Relaxed structures from a DFT study of the gas-phase insertion NbBr5 + SiF2 → Nb(SiBrF2)Br4

They can include metastable forms and fragments. Learned potentials proposed many of the starting structures.

A free molecule (5 Br, 2 F, 1 Nb and 1 Si atoms, singlet), relaxed in ωB97X-D3(BJ):
9
pbc="F F F"
Nb 0.241 -0.307 1.058
Br -0.619 -2.368 0.086
Br 2.477 -1.057 1.557
Br 0.634 2.096 1.1
Br -1.195 -0.333 2.96
F -0.929 1.938 -1.604
Si -0.574 0.439 -1.227
F -1.567 -0.394 -2.142
Br 1.532 -0.015 -1.788

The reactants' complex (5 Br, 2 F, 1 Nb and 1 Si atoms, singlet), relaxed in ωB97X-D3(BJ):
9
pbc="F F F"
Nb 0.506 -0.541 0.661
Br 1.142 1.746 1.174
Br -0.553 -2.485 -0.386
Br -0.689 -0.844 2.721
Br 2.581 -1.561 1.17
Br 1.076 0.122 -1.804
F -1.36 0.462 -0.072
Si -1.497 0.762 -1.785
F -1.206 2.34 -1.68
